Relaxed structures from a DFT study of Na on Ga's site at the threading mixed (a+c) dislocation in GaN (P63mc)

They can include metastable forms and reference structures, such as a clean host or a free molecule. Learned potentials proposed many of the starting structures, and made any amorphous part.

The defect in the dipole's cell (Ga335N336Na, charge +1, net moment 1 μB), relaxed in r2SCAN:
672
Lattice="19.2073 -19.3712 2.4399 18.9034 19.3712 -3.2153 0 0 10.3674" pbc="T T T"
N 16.958 11.986 -1.866
N 21.721 9.212 -1.755
N 20.173 11.98 -1.752
N 23.34 11.994 -1.782
N 15.48 14.831 -1.819
N 18.728 14.763 -1.665
Ga 13.679 10.153 -1.551
N 21.921 14.761 -1.638
N 17.45 17.566 -1.462
Ga 28.08 7.455 -1.449
N 20.624 17.535 -1.445
Ga 16.898 10.11 -1.271
Ga 26.458 10.17 -1.347
Ga 15.342 12.933 -1.32
Ga 23.306 10.161 -1.158
Ga 24.939 12.92 -1.177
Ga 18.557 7.346 -1.127
Ga 21.771 7.388 -1.057
Ga 24.934 7.432 -1.149
Ga 20.12 10.13 -1.137
Ga 18.576 12.894 -1.129
Ga 21.776 12.907 -1.084
Ga 26.691 4.743 -1.028
Ga 17.156 15.692 -1.011
Ga 20.356 4.613 -0.889
Ga 23.549 4.651 -0.894
Ga 20.359 15.671 -0.945
Ga 35.344 0.982 -0.671
Ga 28.627 2.075 -0.724
Ga 19.08 18.452 -0.732
Ga 32.303 1.081 -0.644
Ga 19.151 1.824 -0.608
Ga 22.314 1.867 -0.602
Ga 25.476 1.918 -0.64
N 32.561 4.886 -0.557
Ga 30.308 -0.556 -0.498
Ga 21.064 -0.925 -0.282
Ga 24.222 -0.889 -0.298
Ga 27.361 -0.814 -0.309
N 7.07 4.639 -0.291
Ga 34.088 3.839 -0.214
Ga 12.851 0.542 -0.126
N 10.349 4.572 -0.117
N 8.857 7.39 -0.069
Ga 26.215 -3.641 0.034
Ga 9.879 0.845 0.027
Ga 3.56 0.922 0.034
Ga 6.726 0.916 0.03
N 31.313 -4.402 0.125
N 10.522 10.198 0.097
Na 31.257 3.227 0.155
Ga 5.432 3.696 0.248
N 12.119 7.317 0.219
Ga 16.797 -3.791 0.312
Ga 29.488 -3.587 0.255
Ga 8.647 3.664 0.324
N 13.717 4.404 0.404
Ga 7.202 6.465 0.444
N 13.724 10.17 0.422
N 28.029 7.419 0.49
Ga 11.924 3.573 0.554
Ga 10.424 6.408 0.636
N 15.334 7.276 0.596
N 26.419 10.171 0.596
N 15.376 12.957 0.647
Ga 31.275 -6.308 0.728
N 12.202 -4.758 0.719
N 16.921 10.114 0.694
Ga 15.403 -6.571 0.82
N 18.577 7.326 0.836
N 24.922 7.41 0.798
N 20.122 10.13 0.82
N 23.289 10.163 0.792
N 18.574 12.912 0.831
N 24.897 12.944 0.771
N 10.642 -7.424 0.885
N 17.142 4.502 0.939
N 26.643 4.68 0.909
N 21.777 7.372 0.897
Ga 12.081 9.195 0.866
N 21.752 12.926 0.869
N 17.131 15.721 0.949
N 33.484 -1.673 0.98
Ga 13.674 6.282 1.018
Ga 29.666 6.617 0.988
N 20.322 15.702 1.011
N 20.381 4.58 1.07
N 23.55 4.622 1.057
N 29.863 4.649 1.126
Ga 28.033 9.269 1.084
Ga 13.697 12.041 1.072
N 7.553 -7.386 1.249
Ga 13.846 -4.048 1.177
Ga 33.127 -3.559 1.239
N 28.642 1.98 1.226
Ga 15.28 9.165 1.192
N 19.034 18.491 1.221
Ga 12.277 -6.567 1.328
N 9.222 -4.657 1.266
N 35.335 1.026 1.29
N 32.19 1.31 1.315
N 25.507 1.876 1.321
Ga 16.938 11.972 1.35
N 30.296 -0.619 1.439
N 16.019 1.634 1.358
N 19.18 1.781 1.351
N 22.346 1.835 1.355
Ga 16.959 6.397 1.413
Ga 26.524 6.529 1.397
Ga 18.515 9.195 1.413
Ga 24.887 9.252 1.374
Ga 15.456 14.784 1.392
Ga 10.701 -9.217 1.513
N 6.157 -4.605 1.496
Ga 21.722 9.226 1.475
Ga 20.16 11.975 1.474
Ga 23.342 11.994 1.451
N 11.2 -1.977 1.56
N 27.376 -0.869 1.643
Ga 15.619 3.505 1.598
Ga 28.155 3.775 1.611
Ga 20.2 6.45 1.569
Ga 23.384 6.482 1.56
Ga 18.704 14.74 1.557
Ga 21.901 14.747 1.591
N 8.054 -1.844 1.679
N 14.767 -1.362 1.703
N 17.912 -1.055 1.726
N 21.091 -0.963 1.675
N 24.251 -0.925 1.657
Ga 35.144 -0.861 1.718
Ga 25.144 3.735 1.747
N 34.045 3.87 1.733
Ga 9.163 -6.491 1.784
Ga 10.828 -3.813 1.846
N 4.89 -1.83 1.751
N 12.835 0.572 1.803
Ga 18.822 3.652 1.76
Ga 22.009 3.699 1.8
Ga 17.426 17.529 1.763
Ga 20.597 17.512 1.782
Ga 32.127 -0.625 1.887
N 19.88 -3.746 2.019
N 23.038 -3.713 1.951
N 26.244 -3.684 1.996
N 3.583 0.944 1.989
N 6.75 0.943 1.984
N 9.894 0.886 1.978
Ga 27.131 0.999 2.047
Ga 30.27 1.261 2.029
N 23.056 -14.726 2.103
Ga 7.763 -3.701 2.133
Ga 17.677 0.83 2.112
Ga 20.812 0.91 2.097
Ga 23.969 0.945 2.081
Ga 33.83 2.004 2.074
N 19.883 -14.722 2.155
N 21.618 -11.982 2.244
N 24.819 -11.973 2.239
N 23.264 -9.229 2.248
N 21.623 -6.487 2.181
N 24.816 -6.466 2.17
N 16.775 -3.875 2.249
N 29.506 -3.593 2.201
N 5.454 3.721 2.206
N 30.685 4.296 2.174
N 16.763 -14.66 2.314
N 20.088 -9.245 2.337
N 26.482 -9.207 2.315
N 28.054 -6.416 2.326
Ga 4.627 -3.688 2.251
Ga 14.656 0.579 2.251
N 8.677 3.7 2.286
N 18.461 -11.964 2.388
N 18.476 -6.529 2.359
Ga 19.56 -1.883 2.444
Ga 22.718 -1.845 2.397
Ga 25.874 -1.81 2.4
Ga 29.027 -1.723 2.381
Ga 12.88 -1.398 2.405
Ga 9.702 -0.998 2.382
Ga 6.515 -0.926 2.444
N 7.224 6.486 2.404
Ga 19.603 -18.451 2.496
Ga 16.396 -2.029 2.531
Ga 3.342 -0.922 2.476
N 11.956 3.597 2.513
N 16.936 -9.237 2.589
Ga 32.536 4.761 2.586
N 10.46 6.428 2.603
Ga 21.459 -15.683 2.697
N 15.322 -11.895 2.683
N 31.341 -6.307 2.705
Ga 21.493 -4.625 2.688
Ga 24.667 -4.595 2.672
Ga 11.561 1.7 2.712
Ga 2.033 1.849 2.709
Ga 8.379 1.82 2.718
Ga 5.203 1.852 2.697
Ga 18.311 -15.671 2.79
Ga 23.21 -12.91 2.832
Ga 23.234 -7.378 2.837
N 15.339 -6.546 2.759
Ga 27.92 -4.524 2.806
N 12.116 9.191 2.838
Ga 20.046 -12.919 2.905
Ga 21.689 -10.157 2.917
Ga 24.867 -10.133 2.901
Ga 20.086 -7.41 2.936
Ga 26.437 -7.341 2.9
Ga 18.391 -4.678 2.852
Ga 7.088 4.612 2.931
N 29.5 6.649 2.934
Ga 28.08 -10.122 3.032
N 13.779 -9.22 2.992
N 13.725 -3.769 2.995
N 13.737 6.294 2.996
N 27.952 9.284 3.025
N 13.718 12.055 3.045
Ga 16.91 -12.877 3.104
Ga 18.543 -10.159 3.085
Ga 29.677 -7.288 3.14
Ga 10.354 4.529 3.096
Ga 8.844 7.373 3.148
N 12.173 -11.874 3.191
Ga 16.969 -7.427 3.217
N 33.113 -3.544 3.193
N 15.31 9.164 3.164
N 12.209 -6.515 3.268
Ga 15.318 -4.708 3.321
N 26.453 6.492 3.342
N 24.852 9.237 3.321
Ga 10.486 10.183 3.309
N 16.958 11.984 3.316
Ga 15.413 -10.124 3.411
Ga 31.365 -4.449 3.362
N 16.985 6.376 3.38
Ga 12.077 7.291 3.428
N 18.53 9.19 3.375
N 21.714 9.214 3.428
N 20.172 11.981 3.431
N 23.337 11.997 3.402
N 15.482 14.826 3.363
Ga 13.811 -12.812 3.497
N 10.63 -9.195 3.452
N 15.547 3.52 3.533
N 28.068 3.738 3.516
N 20.188 6.425 3.527
N 23.344 6.448 3.511
N 18.727 14.763 3.519
N 21.92 14.762 3.546
Ga 13.758 4.415 3.642
Ga 13.678 10.152 3.633
Ga 13.839 -7.425 3.658
N 9.1 -6.455 3.727
N 35.095 -0.823 3.67
N 18.778 3.622 3.718
N 25.071 3.684 3.696
Ga 29.543 4.895 3.684
N 20.624 17.534 3.739
N 17.447 17.564 3.722
N 10.731 -3.731 3.781
N 32.066 -0.589 3.819
N 21.956 3.655 3.754
Ga 15.297 7.283 3.806
Ga 28.003 7.529 3.759
Ga 26.437 10.195 3.839
Ga 12.269 -10.084 3.862
Ga 16.896 10.109 3.912
Ga 15.342 12.931 3.862
Ga 12.349 -4.713 3.965
N 23.918 0.896 4.036
N 27.101 0.972 4.006
N 30.302 1.409 3.963
N 33.83 2.074 4.016
Ga 24.905 7.437 4.033
Ga 20.116 10.132 4.047
Ga 23.296 10.166 4.026
Ga 24.932 12.93 4.007
Ga 10.706 -7.399 4.131
N 7.695 -3.654 4.078
N 17.63 0.792 4.062
N 20.763 0.862 4.05
Ga 18.551 7.347 4.056
Ga 21.758 7.391 4.126
Ga 18.574 12.894 4.055
Ga 21.773 12.909 4.099
N 4.576 -3.653 4.202
Ga 33.464 -1.751 4.207
N 14.62 0.553 4.184
Ga 17.089 4.554 4.152
Ga 26.583 4.73 4.179
Ga 17.154 15.691 4.172
Ga 20.357 15.671 4.239
N 28.972 -1.757 4.327
N 12.827 -1.324 4.341
N 9.643 -0.947 4.341
Ga 20.339 4.613 4.295
Ga 23.503 4.652 4.295
N 19.511 -1.936 4.399
N 22.671 -1.893 4.351
N 25.834 -1.855 4.355
N 3.29 -0.883 4.43
N 6.457 -0.881 4.399
Ga 19.08 18.45 4.45
N 19.614 -18.42 4.453
Ga 7.58 -7.384 4.486
Ga 9.251 -4.68 4.509
N 16.395 -2.106 4.482
Ga 35.334 0.97 4.52
Ga 25.461 1.909 4.543
Ga 28.59 2.093 4.484
N 21.446 -4.664 4.64
N 24.644 -4.625 4.632
Ga 32.224 1.228 4.56
Ga 15.991 1.713 4.58
Ga 19.147 1.824 4.575
Ga 22.306 1.865 4.582
N 32.462 4.74 4.581
N 21.468 -15.659 4.651
N 18.295 -15.639 4.741
Ga 6.151 -4.619 4.731
Ga 30.311 -0.518 4.713
N 11.499 1.783 4.67
N 1.987 1.887 4.662
N 5.16 1.891 4.652
N 8.34 1.867 4.674
N 23.219 -12.892 4.787
N 23.217 -7.391 4.791
N 18.317 -4.734 4.796
N 27.92 -4.557 4.775
Ga 11.148 -2.063 4.794
N 20.036 -12.902 4.854
N 21.675 -10.153 4.868
N 24.874 -10.126 4.859
N 20.043 -7.429 4.883
N 26.445 -7.35 4.863
Ga 8.022 -1.876 4.905
Ga 14.738 -1.279 4.941
Ga 17.889 -0.993 4.949
Ga 21.062 -0.928 4.902
Ga 24.22 -0.896 4.886
Ga 27.355 -0.822 4.878
Ga 34.116 3.8 4.919
N 7.07 4.639 4.892
N 16.88 -12.856 5.049
N 18.508 -10.159 5.03
N 28.105 -10.118 4.998
Ga 4.862 -1.851 4.979
N 29.714 -7.298 5.114
Ga 12.851 0.541 5.057
N 10.348 4.573 5.067
N 8.856 7.391 5.115
Ga 18.079 -17.504 5.205
N 16.9 -7.456 5.16
Ga 23.011 -3.684 5.178
Ga 26.212 -3.645 5.22
Ga 9.878 0.845 5.21
Ga 3.559 0.921 5.217
Ga 6.725 0.915 5.213
Ga 23.087 -14.753 5.331
N 15.203 -4.796 5.258
N 31.315 -4.407 5.309
Ga 19.865 -3.709 5.253
N 10.521 10.2 5.281
Ga 19.921 -14.756 5.388
N 15.353 -10.133 5.353
Ga 21.622 -6.466 5.413
Ga 24.798 -6.441 5.397
Ga 29.493 -3.582 5.44
Ga 5.432 3.696 5.431
N 12.118 7.318 5.402
Ga 16.797 -14.7 5.549
N 13.73 -12.76 5.456
Ga 21.645 -11.994 5.477
Ga 24.828 -11.983 5.464
Ga 23.268 -9.221 5.478
Ga 26.468 -9.202 5.537
Ga 28.02 -6.394 5.546
Ga 16.797 -3.791 5.495
Ga 8.646 3.664 5.507
Ga 18.505 -11.989 5.623
Ga 20.112 -9.241 5.573
N 13.765 -7.453 5.597
Ga 18.498 -6.504 5.6
N 13.714 4.405 5.586
N 29.559 4.845 5.587
Ga 7.202 6.466 5.627
N 13.723 10.169 5.605
Ga 11.923 3.574 5.738
N 27.982 7.495 5.694
N 12.194 -10.087 5.8
Ga 16.984 -9.254 5.832
Ga 31.213 4.042 5.818
Ga 10.424 6.408 5.82
N 15.333 7.276 5.779
N 26.406 10.195 5.784
N 15.379 12.949 5.83
Ga 15.389 -11.95 5.925
Ga 31.275 -6.31 5.912
N 12.203 -4.753 5.903
N 16.922 10.112 5.878
Ga 15.402 -6.569 6.003
N 18.575 7.325 6.02
N 24.903 7.42 5.979
Ga 12.08 9.195 6.049
N 20.12 10.131 6.004
N 23.282 10.168 5.976
N 18.574 12.911 6.015
N 24.892 12.953 5.956
N 10.638 -7.411 6.07
N 17.14 4.502 6.123
N 26.622 4.698 6.125
Ga 29.632 6.673 6.11
N 21.772 7.373 6.081
N 21.75 12.928 6.053
N 17.133 15.719 6.134
Ga 13.849 -9.239 6.233
N 33.48 -1.686 6.166
N 23.542 4.625 6.247
Ga 13.673 6.282 6.202
N 20.322 15.703 6.195
N 20.378 4.58 6.256
Ga 28.021 9.31 6.286
Ga 13.698 12.04 6.256
Ga 12.269 -11.862 6.445
N 7.544 -7.369 6.429
N 9.221 -4.651 6.449
Ga 13.847 -4.044 6.361
Ga 33.127 -3.568 6.415
N 28.653 2.05 6.44
Ga 15.279 9.164 6.376
N 19.037 18.491 6.404
Ga 12.276 -6.562 6.512
N 35.349 1.022 6.478
N 32.246 1.292 6.492
N 16.019 1.634 6.542
N 19.179 1.781 6.534
N 22.345 1.835 6.539
N 25.506 1.882 6.499
Ga 16.939 11.968 6.534
N 30.282 -0.527 6.632
Ga 16.957 6.396 6.598
Ga 26.509 6.557 6.578
Ga 18.515 9.194 6.598
Ga 24.881 9.261 6.558
Ga 23.339 11.998 6.636
Ga 15.464 14.771 6.577
Ga 10.685 -9.204 6.693
N 6.155 -4.599 6.679
N 11.2 -1.974 6.744
Ga 28.23 3.875 6.723
Ga 23.378 6.485 6.747
Ga 21.72 9.227 6.659
Ga 20.159 11.975 6.658
Ga 18.705 14.74 6.741
N 24.249 -0.922 6.84
N 27.373 -0.848 6.825
Ga 15.621 3.504 6.784
Ga 20.197 6.45 6.754
Ga 21.901 14.749 6.775
N 4.89 -1.828 6.935
N 8.053 -1.842 6.862
N 14.767 -1.363 6.887
N 17.912 -1.055 6.91
N 21.09 -0.964 6.859
Ga 35.14 -0.86 6.902
Ga 18.822 3.651 6.945
Ga 25.145 3.737 6.935
N 34.139 3.875 6.858
Ga 17.43 17.53 6.946
Ga 9.158 -6.484 6.968
Ga 10.827 -3.81 7.029
Ga 32.112 -0.624 7.038
N 12.835 0.572 6.987
Ga 22.008 3.699 6.986
Ga 20.598 17.513 6.966
N 23.038 -3.712 7.135
N 18.033 -17.46 7.157
N 19.88 -3.748 7.203
N 26.245 -3.674 7.181
N 3.586 0.944 7.172
N 6.751 0.944 7.168
N 9.894 0.887 7.162
Ga 27.155 1.028 7.214
Ga 30.387 1.462 7.245
N 19.88 -14.722 7.337
N 23.055 -14.726 7.286
Ga 7.761 -3.697 7.316
Ga 17.677 0.83 7.296
Ga 20.813 0.91 7.28
Ga 23.974 0.948 7.263
Ga 33.846 2.03 7.253
N 21.618 -11.982 7.428
N 24.819 -11.972 7.422
N 23.264 -9.228 7.432
N 21.623 -6.488 7.365
N 24.817 -6.462 7.354
N 16.776 -3.876 7.432
Ga 4.625 -3.685 7.434
N 29.51 -3.565 7.379
Ga 14.656 0.579 7.435
N 5.459 3.721 7.389
N 16.755 -14.652 7.487
N 20.087 -9.246 7.52
N 26.483 -9.203 7.499
N 18.474 -6.534 7.543
N 28.057 -6.406 7.51
Ga 29.038 -1.68 7.546
N 8.678 3.701 7.47
N 18.46 -11.967 7.569
Ga 19.56 -1.884 7.628
Ga 22.719 -1.843 7.581
Ga 25.878 -1.797 7.583
Ga 12.88 -1.396 7.588
Ga 9.702 -0.996 7.565
Ga 6.515 -0.925 7.627
N 31.186 3.685 7.633
N 7.226 6.487 7.587
Ga 19.599 -18.451 7.68
Ga 16.396 -2.03 7.715
Ga 3.341 -0.921 7.659
N 11.957 3.597 7.696
N 16.931 -9.25 7.774
N 10.461 6.428 7.786
Ga 21.458 -15.683 7.879
N 15.318 -11.934 7.868
N 15.342 -6.546 7.941
N 31.342 -6.306 7.889
Ga 21.494 -4.625 7.872
Ga 24.669 -4.59 7.856
Ga 11.562 1.701 7.896
Ga 2.037 1.849 7.892
Ga 8.38 1.82 7.901
Ga 5.205 1.853 7.881
Ga 32.763 4.745 7.949
Ga 18.31 -15.672 7.968
Ga 23.211 -12.91 8.016
Ga 23.235 -7.376 8.02
Ga 18.391 -4.681 8.036
Ga 27.927 -4.508 7.987
N 12.117 9.191 8.022
Ga 20.047 -12.919 8.087
Ga 21.689 -10.156 8.101
Ga 24.868 -10.131 8.084
Ga 20.087 -7.411 8.12
Ga 26.439 -7.336 8.082
Ga 7.091 4.613 8.114
N 29.597 6.553 8.059
Ga 28.08 -10.121 8.216
N 13.787 -9.218 8.173
N 13.728 -3.769 8.18
N 13.739 6.294 8.181
N 27.985 9.241 8.225
N 13.719 12.057 8.229
Ga 16.923 -12.883 8.298
Ga 18.545 -10.162 8.269
Ga 29.677 -7.285 8.324
Ga 10.355 4.529 8.28
Ga 8.845 7.374 8.331
N 15.311 9.165 8.348
N 12.197 -11.855 8.375
Ga 16.967 -7.434 8.4
N 33.127 -3.567 8.373
N 12.213 -6.513 8.452
Ga 15.32 -4.709 8.504
Ga 31.37 -4.448 8.547
N 26.485 6.496 8.517
N 24.863 9.231 8.504
Ga 10.487 10.183 8.493
Ga 15.408 -10.138 8.593
N 10.634 -9.19 8.635
Ga 29.963 4.777 8.592
N 16.989 6.376 8.564
Ga 12.079 7.291 8.612
N 18.533 9.189 8.559
Ga 13.811 -12.812 8.665
N 15.552 3.52 8.719
N 20.198 6.425 8.712
N 23.365 6.449 8.698
Ga 13.844 -7.424 8.84
N 28.325 3.863 8.773
Ga 13.762 4.416 8.827
N 9.101 -6.451 8.911
N 35.097 -0.823 8.855
N 18.789 3.623 8.904
N 21.986 3.661 8.941
N 25.153 3.697 8.881
Ga 12.278 -10.07 9.047
N 10.733 -3.729 8.965
N 32.07 -0.671 8.979
Ga 15.3 7.283 8.99
Ga 12.351 -4.712 9.149
N 17.632 0.793 9.245
N 20.769 0.866 9.234
N 23.93 0.907 9.22
N 27.114 1.002 9.173
N 30.33 1.328 9.189
N 33.825 2.081 9.209
Ga 10.709 -7.394 9.313
N 7.696 -3.652 9.262
Ga 17.096 4.554 9.336
N 4.575 -3.649 9.386
Ga 33.487 -1.796 9.376
N 14.621 0.553 9.368
N 22.674 -1.888 9.535
N 25.837 -1.842 9.537
N 28.955 -1.774 9.501
N 12.827 -1.323 9.525
N 9.643 -0.946 9.525
N 19.622 -18.424 9.635
N 19.513 -1.934 9.582
N 3.29 -0.881 9.614
N 6.457 -0.88 9.583
Ga 7.574 -7.369 9.674
Ga 9.252 -4.677 9.694
N 16.395 -2.106 9.666
N 21.481 -15.66 9.833
N 21.448 -4.661 9.824
N 24.646 -4.62 9.815
Ga 15.993 1.713 9.764
N 1.989 1.888 9.845
N 5.161 1.892 9.835
N 18.332 -15.643 9.917
Ga 6.149 -4.613 9.916
N 11.5 1.783 9.854
N 8.34 1.867 9.858
N 20.045 -12.901 10.037
N 23.223 -12.892 9.97
N 24.875 -10.126 10.042
N 23.218 -7.388 9.975
N 26.445 -7.35 10.046
N 18.318 -4.733 9.98
N 27.918 -4.559 9.957
Ga 11.148 -2.062 9.978
N 21.678 -10.151 10.052
N 20.045 -7.426 10.067
Ga 8.022 -1.875 10.09
Ga 14.739 -1.279 10.125
Ga 17.89 -0.993 10.132
N 16.902 -12.855 10.24
N 18.514 -10.156 10.213
N 28.106 -10.118 10.182
Ga 4.862 -1.849 10.163
N 16.902 -7.456 10.342
N 29.715 -7.297 10.298
Ga 18.089 -17.505 10.383
N 15.203 -4.798 10.441
Ga 19.866 -3.708 10.436
Ga 23.013 -3.68 10.361
Ga 23.094 -14.752 10.515
N 15.359 -10.136 10.53
Ga 19.941 -14.755 10.572
N 13.762 -12.803 10.592
Ga 24.83 -11.982 10.648
Ga 21.623 -6.463 10.597
Ga 24.799 -6.439 10.58
Ga 16.849 -14.704 10.732
Ga 21.651 -11.992 10.661
Ga 23.271 -9.219 10.661
Ga 26.469 -9.201 10.72
Ga 28.019 -6.396 10.728
Ga 18.518 -11.983 10.811
Ga 20.116 -9.238 10.757
N 13.767 -7.458 10.78
Ga 18.498 -6.503 10.783
N 12.209 -10.107 10.986
Ga 16.987 -9.254 11.015
Ga 15.4 -11.952 11.11
Ga 13.858 -9.243 11.42
Ga 12.323 -11.888 11.613
N 18.041 -17.457 12.338
